Relaxed structures: Hg0.1875Mg0.8125S0.625Te0.375/Zn0.625Cd0.375Se0.0625Te0.9375 on ZnTe(001)

Each layer is strained to the substrate's lattice, and an alloy is one quasirandom cell.

Bulk Hg0.1875Mg0.8125S0.625Te0.375, strained in its (001) plane (3 Hg, 13 Mg, 10 S and 6 Te atoms), relaxed in r2SCAN+rVV10:
32
Lattice="8.6083 0 0 0 8.6083 0 0 0 11.5559" pbc="T T T"
Mg 4.297 4.527 0.927
Hg 4.293 8.507 0.869
Hg 0.002 8.568 0.99
Mg 0.003 4.306 1.201
S 2.237 4.367 2.283
S 6.372 4.359 2.301
S 2.214 8.547 2.407
S 6.4 8.544 2.41
Mg 2.354 2.172 3.408
Mg 6.248 2.16 3.508
Mg 2.181 6.433 3.63
Mg 6.428 6.43 3.707
Te 0.046 2.226 4.893
S 0.049 6.383 4.862
S 4.248 2.159 4.954
S 4.252 6.433 4.96
Mg 4.134 4.304 6.235
Mg 4.1 8.594 6.186
Mg 0.199 4.531 6.433
Hg 0.081 8.488 6.418
S 2.228 4.345 7.82
Te 6.414 4.378 7.799
S 2.283 8.528 7.862
Te 6.318 8.536 7.871
Mg 2.18 2.124 9.026
Mg 2.353 6.43 9.242
Mg 6.487 2.177 9.407
Mg 6.256 6.426 9.633
Te 0.127 2.227 10.934
Te 4.228 2.23 10.915
Te 0.084 6.339 10.897
S 4.203 6.389 10.907

Bulk Zn0.625Cd0.375Se0.0625Te0.9375, strained in its (001) plane (6 Cd, 1 Se, 15 Te and 10 Zn atoms), relaxed in r2SCAN+rVV10:
32
Lattice="8.6083 0 0 0 8.6083 0 0 0 12.7866" pbc="T T T"
Zn 8.57 0.044 0.95
Zn 0.03 4.268 0.87
Cd 4.254 4.256 0.852
Cd 4.376 0.058 0.961
Se 6.58 0.129 2.436
Te 6.538 4.191 2.432
Te 2.068 0.002 2.546
Te 2.055 4.3 2.552
Zn 6.497 2.066 3.972
Cd 6.475 6.551 3.954
Zn 2.131 2.147 4.061
Zn 2.115 6.458 4.056
Te 4.328 2.134 5.518
Te 8.597 2.136 5.567
Te 4.214 6.463 5.626
Te 0.073 6.461 5.671
Zn 0.03 0.029 7.124
Zn 4.265 0.03 7.12
Zn 0.024 4.268 7.11
Zn 4.274 4.267 7.105
Te 6.462 4.301 8.569
Te 6.462 8.605 8.571
Te 2.132 0.102 8.688
Te 2.135 4.204 8.69
Zn 2.093 2.143 10.345
Cd 6.523 2.151 10.341
Cd 6.525 6.451 10.34
Cd 2.084 6.467 10.354
Te 4.207 2.122 11.871
Te 4.316 6.49 12.012
Te 0.098 2.136 12.093
Te 8.595 6.477 12.229

A superlattice of the two layers (9 Cd, 5 Hg, 19 Mg, 17 S, 2 Se, 29 Te and 15 Zn atoms), relaxed in r2SCAN:
96
Lattice="8.6083 0 0 0 8.6083 0 0 0 36.5605" pbc="T T T"
Hg 4.324 8.577 0.764
Hg 8.571 0.012 0.903
Mg 4.336 4.313 0.873
Mg 8.576 4.256 1.047
S 2.21 4.296 2.158
S 6.392 4.305 2.269
S 2.198 8.571 2.299
S 6.396 8.562 2.389
Mg 2.328 2.14 3.396
Mg 6.265 2.136 3.54
Mg 2.168 6.424 3.507
Mg 6.428 6.422 3.663
S 0.062 6.37 4.825
S 4.23 2.149 4.936
Te 0.056 2.224 4.928
S 4.225 6.42 4.89
Mg 4.12 4.307 6.211
Mg 4.093 8.569 6.167
Mg 0.203 4.545 6.448
Hg 0.086 8.466 6.435
S 2.241 4.362 7.827
Te 6.397 4.368 7.793
S 2.304 8.538 7.876
Te 6.303 8.52 7.876
Mg 2.205 2.144 9.057
Mg 2.398 6.442 9.268
Mg 6.47 2.17 9.419
Mg 6.246 6.402 9.645
Te 0.127 2.251 10.933
Te 0.1 6.356 10.878
Te 4.23 2.256 10.989
S 4.213 6.378 10.972
Hg 4.262 8.517 12.505
Hg 0.03 8.581 12.539
Mg 4.26 4.548 12.615
Mg 0.041 4.342 12.756
S 6.427 4.396 13.892
S 2.188 4.398 14.002
S 6.439 8.549 13.972
S 2.173 8.542 14.054
Mg 2.304 2.156 15.114
Mg 6.322 2.17 15.054
Mg 6.487 6.464 15.309
Mg 2.125 6.478 15.392
S 4.33 2.151 16.461
S 4.332 6.483 16.52
Te 8.602 2.156 16.642
S 8.579 6.48 16.732
Cd 4.376 0.032 17.94
Cd 4.297 4.299 17.874
Zn 0.003 4.461 18.013
Zn 8.53 8.486 18.077
Se 6.529 0.076 19.543
Te 6.513 4.249 19.572
Te 2.096 4.335 19.623
Te 2.094 8.581 19.613
Zn 2.141 2.147 21.118
Zn 6.505 2.058 21.05
Zn 2.158 6.46 21.176
Cd 6.436 6.563 21.151
Te 4.326 2.13 22.632
Te 0.001 2.137 22.669
Te 0.095 6.467 22.801
Te 4.197 6.466 22.832
Zn 0.035 0.037 24.269
Zn 4.262 0.056 24.297
Zn 4.274 4.238 24.268
Zn 0.027 4.267 24.251
Te 6.47 4.297 25.746
Te 6.471 0.008 25.75
Te 2.126 0.112 25.875
Te 2.131 4.199 25.873
Cd 6.52 2.156 27.549
Cd 6.521 6.455 27.537
Zn 2.095 2.145 27.551
Cd 2.095 6.469 27.551
Te 4.206 2.124 29.108
Te 4.317 6.496 29.247
Te 0.101 2.133 29.316
Te 8.6 6.484 29.449
Zn 0.033 4.268 30.882
Cd 4.233 4.262 30.895
Zn 8.575 0.049 30.986
Cd 4.348 0.061 31.013
Se 6.581 0.13 32.486
Te 6.545 4.164 32.461
Te 2.045 0.009 32.643
Te 2.033 4.294 32.623
Cd 6.533 6.534 33.976
Zn 6.509 2.05 34.053
Zn 2.103 2.151 34.19
Zn 2.079 6.455 34.16
Te 4.346 2.191 35.601
Te 4.258 6.386 35.615
Te 8.564 2.202 35.722
Te 0.041 6.37 35.808
